Relaxed surfaces of Ga3TeY15S11 (P1)

Miller indices refer to the conventional cell with roughly a = 6.9 Å, b = 10.6 Å, c = 10.6 Å, alpha = 73.4°, beta = 109.1°, gamma = 109.1°. A slab's termination, or an adsorbate's site, needn't be the most stable one. Unless it was free, the lattice is the bulk crystal's, which may come from another functional.

A (-231) slab (12 Ga, 44 S, 4 Te and 60 Y atoms), relaxed in r2SCAN with the first 60 atoms held:
120
Lattice="14.4525 0 0 3.2797 16.6316 0 0 0 24.1048" pbc="T T F"
Y 11.082 12.199 10.483
Y 8.891 1.114 10.624
S 6.149 1.657 10.617
Y 3.485 2.174 10.627
Te 0.547 2.773 10.643
Y 12.074 3.368 10.648
Ga 9.381 3.894 10.623
Y 6.642 4.433 10.623
S 3.884 4.992 10.556
Y 15.567 5.706 10.609
S 12.781 6.107 10.638
Y 9.973 6.649 10.614
S 7.177 7.201 10.62
Y 4.429 7.782 10.646
Y 13.305 8.88 10.626
Ga 10.532 9.415 10.625
S 4.972 10.539 10.615
Y 2.187 11.089 10.619
S 13.879 11.638 10.625
S 8.268 12.766 10.623
Y 5.504 13.297 10.637
S 17.152 13.809 10.643
Y 14.386 14.406 10.611
Ga 11.626 14.976 10.626
Y 8.861 15.528 10.628
S 6.087 16.062 10.6
Y 3.267 16.467 10.619
S 11.699 0.546 10.695
S 16.088 8.373 10.651
Y 7.753 9.973 10.788
Y 3.88 4.993 13.316
S 12.223 3.333 13.448
Y 7.184 7.199 13.444
S 13.338 8.856 13.433
S 14.414 14.418 13.389
Y 11.644 15.131 13.443
Y 6.051 16.074 13.447
Y 11.68 0.576 13.479
S 8.886 1.167 13.484
Y 6.103 1.674 13.46
Ga 3.33 2.209 13.458
Y 9.437 3.883 13.453
S 6.677 4.432 13.458
S 15.518 5.56 13.456
Y 12.754 6.09 13.471
S 9.95 6.603 13.476
Ga 4.424 7.77 13.459
Y 1.659 8.321 13.462
Y 10.517 9.261 13.452
S 7.777 9.972 13.528
Y 4.969 10.539 13.457
S 2.227 11.083 13.45
Y 14.016 11.6 13.461
Te 11.077 12.199 13.476
Y 8.151 12.794 13.481
Ga 5.459 13.32 13.456
Y 17.172 13.859 13.456
S 8.859 15.533 13.471
S 17.707 16.626 13.453
Y 0.551 2.767 13.622
Te 7.759 9.98 7.133
Ga 15.54 5.553 7.613
Ga 16.598 11.098 7.629
S 11.064 12.228 7.631
Ga 17.715 16.626 7.637
S 8.87 1.115 7.659
Y 0.546 2.772 7.706
S 6.647 4.4 7.698
S 9.973 6.628 7.687
S 8.846 15.562 7.708
S 3.424 2.195 7.758
S 12.179 3.328 7.762
S 4.496 7.731 7.819
S 13.329 8.867 7.766
S 5.589 13.314 7.816
S 14.375 14.428 7.765
Y 9.457 3.864 7.917
Y 3.866 4.986 7.917
Y 1.649 8.321 7.915
Y 10.668 9.379 7.9
Y 13.835 11.659 7.946
Y 17.173 13.856 7.913
Y 11.658 14.99 7.911
Y 6.048 16.091 7.943
Y 11.645 0.56 8
Y 6.141 1.661 7.999
Y 12.749 6.09 7.96
Y 7.203 7.068 8.001
Y 4.87 10.553 7.954
Y 8.331 12.89 7.995
Y 8.909 1.106 16.143
Y 6.745 4.422 16.082
Y 9.987 6.651 16.141
Y 7.748 9.987 16.116
Y 2.227 11.101 16.125
Y 14.414 14.418 16.132
Y 8.828 15.516 16.08
Y 3.292 16.598 16.132
Y 3.3 2.105 16.19
Y 12.212 3.326 16.176
Y 15.499 5.577 16.151
Y 4.428 7.878 16.184
Y 13.313 8.871 16.155
Y 5.489 13.314 16.169
S 6.136 1.639 16.34
S 9.393 3.891 16.305
S 7.229 7.217 16.336
S 1.666 8.337 16.296
S 10.452 9.429 16.331
S 2.755 13.857 16.315
S 11.545 14.999 16.317
Ga 11.682 0.549 16.437
S 0.564 2.746 16.386
Ga 12.752 6.104 16.441
S 5.013 10.556 16.443
Y 11.105 12.196 16.368
S 8.293 12.76 16.405
S 6.088 16.04 16.43
Ga 13.884 11.642 16.45
Te 3.932 4.982 17.135

A (11-3) slab (12 Ga, 44 S, 4 Te and 60 Y atoms), relaxed in r2SCAN with the first 60 atoms held:
120
Lattice="14.4441 0 0 3.3106 16.6255 0 0 0 24.1203" pbc="T T F"
Y 16.631 11.094 10.486
Y 0.001 0.002 10.627
Y 8.897 1.094 10.626
S 6.081 1.604 10.612
Y 3.332 2.205 10.623
Ga 9.437 3.864 10.639
S 3.885 4.969 10.612
Y 1.115 5.521 10.619
S 12.838 6.08 10.645
Y 10.131 6.619 10.64
Te 7.195 7.202 10.635
Y 4.273 7.779 10.64
Y 13.305 8.886 10.639
Ga 10.544 9.422 10.637
Y 7.812 10.125 10.625
S 4.99 10.531 10.605
S 13.884 11.635 10.639
Y 11.097 12.19 10.636
S 8.302 12.799 10.62
Y 14.411 14.394 10.627
Ga 11.649 14.958 10.579
Y 8.874 15.511 10.636
S 11.689 0.533 10.665
S 0.552 2.764 10.657
Y 6.635 4.265 10.655
S 16.031 8.317 10.665
Y 5.536 13.302 10.653
S 17.193 13.862 10.65
S 6.098 16.065 10.676
Y 12.213 3.307 10.799
Y 11.625 14.968 13.322
Ga 3.332 2.206 13.414
S 15.519 5.478 13.448
S 13.323 8.843 13.448
S 14.428 14.405 13.441
S 14.429 0.047 13.456
Y 11.663 0.55 13.489
S 8.876 1.11 13.486
Y 6.094 1.642 13.463
Y 0.557 2.759 13.472
S 12.225 3.313 13.512
Y 9.439 3.875 13.463
S 6.683 4.407 13.5
Y 3.891 4.967 13.462
Y 12.769 6.078 13.458
S 9.99 6.637 13.493
Ga 4.431 7.737 13.475
Y 1.629 8.139 13.491
Y 10.553 9.394 13.455
S 7.832 9.954 13.481
Y 5.125 10.493 13.476
Te 16.633 11.076 13.471
Y 13.711 11.652 13.476
S 11.025 12.19 13.501
Y 8.299 12.759 13.475
Ga 5.537 13.296 13.473
Y 2.805 13.999 13.461
S 8.878 15.509 13.475
Y 6.09 16.064 13.472
Y 7.207 7.181 13.634
Te 12.214 3.32 7.319
Ga 16.634 11.088 7.591
S 8.819 1.087 7.678
S 6.611 4.424 7.692
Ga 15.545 5.556 7.667
S 9.924 6.69 7.662
S 7.751 10.002 7.692
S 11.05 12.2 7.658
S 8.855 15.507 7.718
Ga 3.312 16.601 7.687
S 3.436 2.181 7.784
Y 7.185 7.226 7.79
S 4.483 7.754 7.756
S 13.288 8.92 7.755
S 5.616 13.283 7.806
S 14.381 14.37 7.75
Y 0.695 2.735 7.938
Y 9.323 3.89 7.916
Y 16.097 8.315 7.924
Y 10.548 9.44 7.928
Y 4.967 10.54 7.941
Y 2.777 13.845 7.927
Y 11.646 14.944 7.885
Y 11.61 0.414 7.981
Y 6.119 1.626 8.002
Y 3.867 4.995 7.958
Y 12.768 6.243 7.965
Y 13.832 11.644 7.957
Y 8.328 12.76 8.006
Y 6.086 16.052 8.005
Y 0.026 0.014 16.139
Y 8.923 1.238 16.148
Y 3.304 2.225 16.142
Y 6.629 4.433 16.108
Y 1.13 5.506 16.134
Y 7.742 9.954 16.104
Y 8.701 15.537 16.086
Y 12.239 3.319 16.202
Y 10.008 6.632 16.155
Y 4.411 7.734 16.19
Y 13.334 8.835 16.168
Y 11.053 12.032 16.164
Y 5.528 13.285 16.181
Y 14.554 14.377 16.171
S 6.084 1.682 16.347
S 0.586 2.76 16.331
S 9.359 3.928 16.322
S 10.453 9.374 16.312
Ga 11.686 0.559 16.439
S 3.909 4.961 16.434
Ga 12.785 6.079 16.447
S 1.685 8.271 16.362
Y 2.214 11.049 16.384
S 8.283 12.71 16.37
S 2.825 13.84 16.352
S 7.214 7.188 16.468
S 5.023 10.502 16.458
Ga 13.874 11.604 16.458
S 6.07 16.075 16.458
Te 11.577 14.965 16.728

A (122) slab (12 Ga, 44 S, 4 Te and 60 Y atoms), relaxed in r2SCAN with the first 60 atoms held:
120
Lattice="12.6801 0 0 6.3255 19.0094 0 0 0 24.1024" pbc="T T F"
Y 7.602 2.531 10.475
Y 3.827 1.258 10.647
S 10.164 1.336 10.636
S 5.048 3.785 10.629
S 8.907 5.047 10.628
Y 2.534 5.073 10.647
Y 6.354 6.315 10.633
Ga 12.69 6.331 10.647
Y 10.163 7.577 10.627
S 7.646 8.87 10.583
Y 5.093 10.139 10.628
S 11.381 10.074 10.643
Y 8.894 11.391 10.634
S 15.249 11.383 10.648
Y 12.619 12.541 10.643
Ga 6.396 12.638 10.641
S 10.13 13.943 10.639
Y 7.61 15.196 10.64
Te 13.961 15.217 10.64
Y 11.271 16.543 10.627
S 17.748 16.46 10.645
S 8.838 17.746 10.641
Y 15.287 17.883 10.634
Y 6.341 19.001 10.644
Ga 12.678 19.004 10.63
S 1.308 2.543 10.694
Y 11.431 3.815 10.661
S 3.807 7.615 10.651
Y 16.634 13.887 10.652
Y 13.96 8.845 10.802
Y 7.603 8.865 13.301
S 7.647 15.204 13.408
Y 10.309 1.212 13.477
S 3.805 1.268 13.464
Y 1.285 2.521 13.466
Te 7.636 2.542 13.465
S 11.423 3.786 13.47
Y 4.946 3.868 13.453
S 2.514 5.071 13.466
Y 8.963 5.209 13.459
Ga 6.354 6.329 13.455
Y 12.696 6.327 13.469
Y 3.828 7.592 13.473
S 10.165 7.67 13.462
S 13.989 8.878 13.52
S 5.049 10.12 13.455
Y 11.432 10.15 13.486
S 8.908 11.382 13.453
Y 15.215 11.408 13.472
Y 6.355 12.65 13.458
Ga 12.691 12.666 13.472
Y 10.163 13.912 13.452
S 16.488 13.949 13.476
S 11.382 16.408 13.469
Y 17.774 16.473 13.454
Y 8.895 17.726 13.459
S 15.25 17.718 13.473
Y 12.62 18.876 13.468
Ga 6.397 18.973 13.467
Y 13.961 15.18 13.627
Te 13.963 8.865 7.247
Ga 0.012 0 7.649
Ga 6.379 6.294 7.639
S 7.632 2.505 7.67
S 8.836 11.396 7.745
Ga 12.668 12.667 7.651
S 16.533 13.983 7.728
Y 13.919 15.187 7.74
S 11.375 16.488 7.73
S 15.203 17.733 7.734
S 3.818 1.269 7.767
S 11.407 3.764 7.768
S 2.543 5.008 7.798
S 10.139 7.576 7.77
S 5.094 10.15 7.77
S 7.625 15.2 7.761
Y 12.635 6.21 7.945
Y 7.603 8.833 7.945
Y 6.36 12.673 7.947
Y 12.665 18.998 7.932
Y 10.173 1.245 7.964
Y 1.282 2.502 8.017
Y 5.084 3.791 7.964
Y 8.887 5.053 7.96
Y 3.915 7.535 7.973
Y 11.294 10.175 7.965
Y 15.28 11.526 7.98
Y 10.147 13.932 7.974
Y 17.772 16.496 7.979
Y 8.85 17.752 7.97
Y 3.826 1.218 16.129
Y 11.454 3.791 16.13
Y 2.539 5.045 16.135
Y 10.266 7.554 16.149
Y 4.972 10.199 16.126
Y 8.941 11.53 16.117
Y 16.514 13.937 16.138
Y 7.599 15.201 16.082
Y 11.415 16.468 16.147
Y 15.218 17.739 16.149
Y 6.29 6.218 16.16
Y 13.954 8.839 16.159
Y 12.688 12.664 16.17
Y 6.365 18.982 16.158
S 1.309 2.496 16.348
S 8.895 5.019 16.334
S 3.803 7.589 16.326
S 11.438 10.152 16.345
S 10.172 13.978 16.348
S 17.753 16.479 16.337
S 8.875 17.706 16.335
S 10.201 1.251 16.379
Y 7.629 2.469 16.367
S 5.052 3.76 16.364
S 15.182 11.402 16.362
Ga 6.347 12.685 16.411
S 13.974 15.19 16.427
Ga 12.725 6.3 16.474
Ga 12.681 18.976 16.494
Te 7.621 8.871 16.869

A (-111) slab (6 Ga, 22 S, 2 Te and 30 Y atoms), relaxed in r2SCAN with the first 24 atoms held:
60
Lattice="10.5747 0 0 2.9926 10.1634 0 0 0 26.7795" pbc="T T F"
Y 6.024 1.352 11.49
Y 10.485 4.864 11.464
S 2.261 6.436 11.528
Y 4.511 8.14 11.507
S 6.782 9.806 11.519
S 8.295 3.049 11.585
Y 9.697 0.899 12.78
Te 1.499 2.714 12.793
Y 3.893 4.5 12.758
S 6.054 6.148 12.793
Y 8.289 7.787 12.772
S 10.486 9.472 12.783
S 5.307 2.338 13.986
S 9.812 5.752 14.037
S 3.765 9.107 14.034
Y 3.096 0.55 14.119
Y 7.556 4.079 14.065
Y 12.048 7.452 14.051
Y 6.786 0.338 15.304
S 9.038 2.035 15.297
S 2.997 5.441 15.296
Y 5.282 7.102 15.322
S 7.553 8.771 15.322
Y 11.274 3.773 15.46
S 3.138 0.514 7.581
S 12.176 7.299 7.645
S 7.661 3.913 7.654
Y 5.421 2.231 7.891
Y 9.908 5.613 7.897
Y 3.845 8.977 7.897
S 6.819 0.314 8.972
S 11.33 3.711 8.981
S 5.286 7.09 8.978
Y 2.968 5.477 9.137
Y 7.475 8.88 9.112
Y 9.009 2.099 9.174
Y 2.298 1.644 10.043
Ga 4.529 3.394 10.171
Y 6.788 5.083 10.188
Ga 9.016 6.815 10.151
Y 11.305 8.466 10.181
Ga 13.559 10.159 10.183
Y 4.537 3.366 16.572
Ga 6.78 5.08 16.643
Y 9.05 6.77 16.618
Ga 11.312 8.457 16.623
Y 2.99 10.152 16.611
Ga 2.254 1.695 16.653
Y 8.304 2.988 17.687
Y 2.289 6.396 17.707
Y 6.816 9.79 17.687
S 6.015 1.378 17.813
S 4.503 8.16 17.831
S 10.51 4.776 17.931
Y 6.037 6.347 18.94
Y 10.429 9.637 18.9
Y 1.262 2.755 18.964
S 9.653 1.12 19.164
S 8.218 7.974 19.174
Te 3.72 4.473 19.656

A (11-3) slab (9 Ga, 33 S, 3 Te and 45 Y atoms), relaxed in RPBE with the first 30 atoms held:
90
Lattice="14.5796 0 0 3.3387 16.7833 0 0 0 21.3496" pbc="T T F"
Y 16.784 11.202 10.513
S 6.14 1.617 10.637
Y 3.368 2.225 10.636
S 3.921 5.017 10.636
Y 7.876 10.23 10.642
S 5.034 10.632 10.629
S 8.379 12.922 10.644
Ga 11.757 15.1 10.598
Y 0 0.002 10.658
S 11.802 0.538 10.687
Y 8.984 1.104 10.65
S 0.563 2.789 10.681
Ga 9.529 3.901 10.661
Y 6.69 4.3 10.675
Y 1.125 5.572 10.651
S 12.962 6.137 10.666
Y 10.233 6.68 10.666
Te 7.264 7.27 10.666
Y 4.309 7.854 10.654
S 16.182 8.395 10.69
Y 13.438 8.968 10.667
Ga 10.64 9.51 10.661
S 14.016 11.745 10.661
Y 11.202 12.305 10.66
Y 5.591 13.427 10.668
S 17.355 13.993 10.675
Y 14.553 14.53 10.655
Y 8.948 15.659 10.656
S 6.152 16.217 10.705
Y 12.34 3.335 10.836
Te 12.34 3.349 7.3
Ga 1.124 5.606 7.642
S 10.024 6.757 7.636
Ga 16.797 11.191 7.556
S 11.157 12.315 7.634
S 8.905 1.092 7.654
S 6.689 4.466 7.67
S 13.413 9.003 7.739
S 7.831 10.095 7.667
S 14.515 14.508 7.732
S 8.941 15.65 7.705
Ga 3.351 16.759 7.669
S 3.474 2.202 7.786
Y 7.268 7.294 7.808
S 4.528 7.827 7.761
S 5.666 13.409 7.815
Y 0.718 2.759 7.949
Y 9.416 3.923 7.903
Y 1.671 8.399 7.936
Y 10.652 9.53 7.918
Y 2.801 13.972 7.939
Y 11.754 15.085 7.878
Y 11.706 0.419 8.021
Y 6.186 1.638 8.018
Y 3.931 5.036 7.974
Y 12.881 6.307 8.004
Y 5.033 10.636 7.959
Y 13.957 11.755 7.996
Y 8.409 12.875 8.022
Y 6.165 16.2 8.024
Y 11.736 0.567 13.306
Y 6.206 1.648 13.302
Y 15.131 2.789 13.346
Y 12.863 6.139 13.299
Y 13.839 11.777 13.287
Y 8.433 12.88 13.305
Y 17.375 14.136 13.343
Y 9.502 3.896 13.407
Y 3.931 5.01 13.369
Y 16.181 8.232 13.357
Y 10.638 9.498 13.399
Y 5.184 10.596 13.373
Y 11.731 15.121 13.356
Y 6.173 16.222 13.405
S 14.503 0.055 13.53
S 15.609 5.55 13.521
S 6.755 4.434 13.597
Y 7.306 7.235 13.564
S 13.408 8.92 13.6
S 7.912 10.063 13.595
S 14.527 14.577 13.577
S 8.987 15.657 13.563
S 8.998 1.097 13.667
Ga 3.373 2.229 13.679
S 12.329 3.345 13.69
S 10.123 6.691 13.697
Ga 4.477 7.805 13.687
S 11.187 12.316 13.678
Ga 5.602 13.435 13.671
Te 16.754 11.193 13.92

A (11-3) slab (9 Ga, 33 S, 3 Te and 45 Y atoms), relaxed in RPBE with the first 59 atoms held:
90
Lattice="14.5796 0 0 3.3387 16.7833 0 0 0 21.3496" pbc="T T F"
Te 16.754 11.193 6.18
S 8.998 1.097 6.433
Ga 3.373 2.229 6.421
S 12.329 3.345 6.41
S 10.123 6.691 6.403
Ga 4.477 7.805 6.412
S 11.187 12.316 6.421
Ga 5.602 13.435 6.428
S 6.755 4.434 6.503
Y 7.306 7.235 6.535
S 13.408 8.92 6.5
S 7.912 10.063 6.504
S 14.527 14.577 6.522
S 8.987 15.657 6.536
S 14.503 0.055 6.57
S 15.609 5.55 6.579
Y 9.502 3.896 6.693
Y 3.931 5.01 6.73
Y 16.181 8.232 6.743
Y 10.638 9.498 6.701
Y 5.184 10.596 6.727
Y 11.731 15.121 6.744
Y 6.173 16.222 6.694
Y 11.736 0.567 6.794
Y 6.206 1.648 6.797
Y 15.131 2.789 6.753
Y 12.863 6.139 6.8
Y 13.839 11.777 6.812
Y 8.433 12.88 6.795
Y 17.375 14.136 6.756
Y 12.34 3.335 9.263
Y 0 0.002 9.442
S 11.802 0.538 9.412
Y 8.984 1.104 9.449
S 0.563 2.789 9.419
Ga 9.529 3.901 9.439
Y 6.69 4.3 9.424
Y 1.125 5.572 9.449
S 12.962 6.137 9.434
Y 10.233 6.68 9.434
Te 7.264 7.27 9.434
Y 4.309 7.854 9.446
S 16.182 8.395 9.409
Y 13.438 8.968 9.432
Ga 10.64 9.51 9.439
S 14.016 11.745 9.438
Y 11.202 12.305 9.44
Y 5.591 13.427 9.431
S 17.355 13.993 9.425
Y 14.553 14.53 9.444
Y 8.948 15.659 9.443
S 6.152 16.217 9.395
S 6.14 1.617 9.462
Y 3.368 2.225 9.464
S 3.921 5.017 9.464
Y 7.876 10.23 9.457
S 5.034 10.632 9.471
S 8.379 12.922 9.455
Ga 11.757 15.1 9.501
Y 16.797 11.194 9.47
Y 11.706 0.419 12.078
Y 6.186 1.638 12.082
Y 3.932 5.036 12.125
Y 12.881 6.307 12.095
Y 5.036 10.635 12.131
Y 13.957 11.755 12.092
Y 8.409 12.874 12.078
Y 6.166 16.199 12.075
Y 0.719 2.758 12.152
Y 9.417 3.923 12.197
Y 1.671 8.398 12.154
Y 10.653 9.529 12.182
Y 2.802 13.97 12.15
Y 11.755 15.084 12.221
S 3.474 2.201 12.313
Y 7.27 7.296 12.292
S 4.527 7.829 12.337
S 5.664 13.407 12.283
S 8.906 1.092 12.446
S 6.689 4.465 12.429
S 13.417 9.005 12.358
S 7.833 10.095 12.432
S 14.519 14.505 12.364
S 8.941 15.65 12.394
Ga 3.351 16.757 12.432
Ga 1.124 5.606 12.458
S 10.025 6.758 12.464
Ga 16.798 11.19 12.469
S 11.158 12.315 12.467
Te 12.34 3.349 12.803

A (11-3) slab with N added as an adsorbate (9 Ga, 1 N, 33 S, 3 Te and 45 Y atoms), relaxed in RPBE with the first 59 atoms held:
91
Lattice="14.5796 0 0 3.3387 16.7833 0 0 0 21.3496" pbc="T T F"
Te 12.34 3.349 6.05
Ga 16.797 11.191 6.306
S 8.905 1.092 6.404
S 6.689 4.466 6.42
Ga 1.124 5.606 6.392
S 10.024 6.757 6.386
S 7.831 10.095 6.417
S 11.157 12.315 6.384
Ga 3.351 16.759 6.419
S 3.474 2.202 6.536
S 4.528 7.827 6.511
S 13.413 9.003 6.489
S 14.515 14.508 6.482
S 8.941 15.65 6.455
Y 7.268 7.294 6.558
S 5.666 13.409 6.565
Y 11.754 15.085 6.628
Y 0.718 2.759 6.699
Y 9.416 3.923 6.653
Y 3.931 5.036 6.724
Y 1.671 8.399 6.686
Y 10.652 9.53 6.668
Y 5.033 10.636 6.709
Y 13.957 11.755 6.746
Y 2.801 13.972 6.689
Y 11.706 0.419 6.771
Y 6.186 1.638 6.768
Y 12.881 6.307 6.754
Y 8.409 12.875 6.772
Y 6.165 16.2 6.774
Y 16.784 11.202 9.263
Ga 11.757 15.1 9.348
Y 0 0.002 9.408
S 11.802 0.538 9.437
Y 8.984 1.104 9.4
S 6.14 1.617 9.387
Y 3.368 2.225 9.386
S 0.563 2.789 9.431
Ga 9.529 3.901 9.411
Y 6.69 4.3 9.425
S 3.921 5.017 9.386
Y 1.125 5.572 9.401
S 12.962 6.137 9.416
Y 10.233 6.68 9.416
Te 7.264 7.27 9.416
Y 4.309 7.854 9.404
S 16.182 8.395 9.44
Y 13.438 8.968 9.417
Ga 10.64 9.51 9.411
Y 7.876 10.23 9.392
S 5.034 10.632 9.379
S 14.016 11.745 9.411
Y 11.202 12.305 9.41
S 8.379 12.922 9.394
Y 5.591 13.427 9.418
S 17.355 13.993 9.425
Y 14.553 14.53 9.405
Y 8.948 15.659 9.406
S 6.152 16.217 9.455
Y 12.335 3.342 9.393
Y 11.725 0.579 12.045
Y 12.843 6.12 12.037
Y 13.869 11.803 12.041
Y 6.197 1.645 12.052
Y 15.104 2.775 12.083
Y 9.493 3.91 12.145
Y 3.888 4.913 12.107
Y 16.047 8.205 12.087
Y 10.687 9.523 12.145
Y 8.445 12.941 12.051
Y 17.368 14.124 12.103
Y 11.735 15.143 12.103
S 8.071 10.191 12.209
Y 6.151 16.193 12.159
S 14.486 0.046 12.276
S 12.317 3.347 12.344
S 6.727 4.452 12.345
S 15.578 5.516 12.256
Y 5.274 10.45 12.293
S 14.532 14.586 12.317
S 8.987 15.69 12.324
S 8.997 1.118 12.402
Ga 3.347 2.184 12.432
S 10.127 6.706 12.434
S 13.388 8.936 12.364
S 11.213 12.344 12.42
Ga 5.603 13.417 12.428
Y 7.193 7.371 12.457
Ga 4.204 7.725 12.644
Te 16.771 11.162 12.676
N 5.746 8.592 13.383

A (11-3) slab with N added as an adsorbate (9 Ga, 1 N, 33 S, 3 Te and 45 Y atoms), relaxed in RPBE with the first 59 atoms held:
91
Lattice="14.5796 0 0 3.3387 16.7833 0 0 0 21.3496" pbc="T T F"
Te 16.754 11.193 6.18
S 8.998 1.097 6.433
Ga 3.373 2.229 6.421
S 12.329 3.345 6.41
S 10.123 6.691 6.403
Ga 4.477 7.805 6.412
S 11.187 12.316 6.421
Ga 5.602 13.435 6.428
S 6.755 4.434 6.503
Y 7.306 7.235 6.535
S 13.408 8.92 6.5
S 7.912 10.063 6.504
S 14.527 14.577 6.522
S 8.987 15.657 6.536
S 14.503 0.055 6.57
S 15.609 5.55 6.579
Y 9.502 3.896 6.693
Y 3.931 5.01 6.73
Y 16.181 8.232 6.743
Y 10.638 9.498 6.701
Y 5.184 10.596 6.727
Y 11.731 15.121 6.744
Y 6.173 16.222 6.694
Y 11.736 0.567 6.794
Y 6.206 1.648 6.797
Y 15.131 2.789 6.753
Y 12.863 6.139 6.8
Y 13.839 11.777 6.812
Y 8.433 12.88 6.795
Y 17.375 14.136 6.756
Y 12.34 3.335 9.263
Y 0 0.002 9.442
S 11.802 0.538 9.412
Y 8.984 1.104 9.449
S 0.563 2.789 9.419
Ga 9.529 3.901 9.439
Y 6.69 4.3 9.424
Y 1.125 5.572 9.449
S 12.962 6.137 9.434
Y 10.233 6.68 9.434
Te 7.264 7.27 9.434
Y 4.309 7.854 9.446
S 16.182 8.395 9.409
Y 13.438 8.968 9.432
Ga 10.64 9.51 9.439
S 14.016 11.745 9.438
Y 11.202 12.305 9.44
Y 5.591 13.427 9.431
S 17.355 13.993 9.425
Y 14.553 14.53 9.444
Y 8.948 15.659 9.443
S 6.152 16.217 9.395
S 6.14 1.617 9.462
Y 3.368 2.225 9.464
S 3.921 5.017 9.464
Y 7.876 10.23 9.457
S 5.034 10.632 9.471
S 8.379 12.922 9.455
Ga 11.757 15.1 9.501
Y 16.8 11.195 9.464
Y 11.72 0.435 12.087
Y 6.263 1.584 12.073
Y 12.747 6.394 12.08
Y 16.243 8.52 12.138
Y 5.032 10.648 12.129
Y 13.95 11.781 12.09
Y 8.411 12.856 12.079
Y 6.162 16.152 12.075
S 3.602 2.033 12.215
Y 9.43 3.924 12.199
Y 10.628 9.554 12.177
Y 2.806 14.009 12.153
Y 11.77 15.071 12.22
Y 0.865 2.855 12.302
Y 3.795 4.983 12.283
Y 7.245 7.301 12.297
S 13.4 9.05 12.344
S 5.664 13.388 12.29
S 6.674 4.438 12.419
S 4.499 7.837 12.352
S 7.817 10.088 12.435
S 14.531 14.522 12.357
S 8.961 15.62 12.385
Ga 3.375 16.779 12.445
S 8.953 1.084 12.46
S 9.97 6.76 12.478
Ga 16.798 11.247 12.475
S 11.159 12.318 12.462
Ga 15.48 5.781 12.628
Te 12.376 3.383 12.758
N 2.037 4.417 13.335

A (11-3) slab with N added as an adsorbate (9 Ga, 1 N, 33 S, 3 Te and 45 Y atoms), relaxed in RPBE with the first 59 atoms held:
91
Lattice="14.5796 0 0 3.3387 16.7833 0 0 0 21.3496" pbc="T T F"
Te 12.34 3.349 6.05
Ga 16.797 11.191 6.306
S 8.905 1.092 6.404
S 6.689 4.466 6.42
Ga 1.124 5.606 6.392
S 10.024 6.757 6.386
S 7.831 10.095 6.417
S 11.157 12.315 6.384
Ga 3.351 16.759 6.419
S 3.474 2.202 6.536
S 4.528 7.827 6.511
S 13.413 9.003 6.489
S 14.515 14.508 6.482
S 8.941 15.65 6.455
Y 7.268 7.294 6.558
S 5.666 13.409 6.565
Y 11.754 15.085 6.628
Y 0.718 2.759 6.699
Y 9.416 3.923 6.653
Y 3.931 5.036 6.724
Y 1.671 8.399 6.686
Y 10.652 9.53 6.668
Y 5.033 10.636 6.709
Y 13.957 11.755 6.746
Y 2.801 13.972 6.689
Y 11.706 0.419 6.771
Y 6.186 1.638 6.768
Y 12.881 6.307 6.754
Y 8.409 12.875 6.772
Y 6.165 16.2 6.774
Y 16.784 11.202 9.263
Ga 11.757 15.1 9.348
Y 0 0.002 9.408
S 11.802 0.538 9.437
Y 8.984 1.104 9.4
S 6.14 1.617 9.387
Y 3.368 2.225 9.386
S 0.563 2.789 9.431
Ga 9.529 3.901 9.411
Y 6.69 4.3 9.425
S 3.921 5.017 9.386
Y 1.125 5.572 9.401
S 12.962 6.137 9.416
Y 10.233 6.68 9.416
Te 7.264 7.27 9.416
Y 4.309 7.854 9.404
S 16.182 8.395 9.44
Y 13.438 8.968 9.417
Ga 10.64 9.51 9.411
Y 7.876 10.23 9.392
S 5.034 10.632 9.379
S 14.016 11.745 9.411
Y 11.202 12.305 9.41
S 8.379 12.922 9.394
Y 5.591 13.427 9.418
S 17.355 13.993 9.425
Y 14.553 14.53 9.405
Y 8.948 15.659 9.406
S 6.152 16.217 9.455
Y 12.338 3.339 9.393
N 3.766 8.882 11.427
Y 11.744 0.568 12.042
Y 12.914 6.134 12.037
Y 8.448 12.858 12.05
Y 6.22 1.623 12.054
Y 0.562 2.775 12.084
Y 9.546 3.861 12.145
Y 3.924 4.881 12.125
Y 10.671 9.506 12.144
Y 13.867 11.796 12.058
Y 17.372 14.104 12.121
Y 11.743 15.117 12.103
S 15.644 5.558 12.247
Y 1.832 8.309 12.163
Y 5.119 10.447 12.156
Y 6.165 16.167 12.157
S 14.502 0.035 12.278
S 12.359 3.345 12.343
Y 7.476 7.164 12.326
S 13.458 8.92 12.317
S 7.934 10.04 12.34
S 14.536 14.587 12.304
S 8.988 15.636 12.314
S 9.013 1.089 12.402
Ga 3.368 2.158 12.433
S 6.794 4.397 12.357
S 10.205 6.68 12.44
S 11.21 12.309 12.433
Ga 5.596 13.396 12.39
Ga 4.663 7.578 12.706
Te 16.663 11.292 13.181
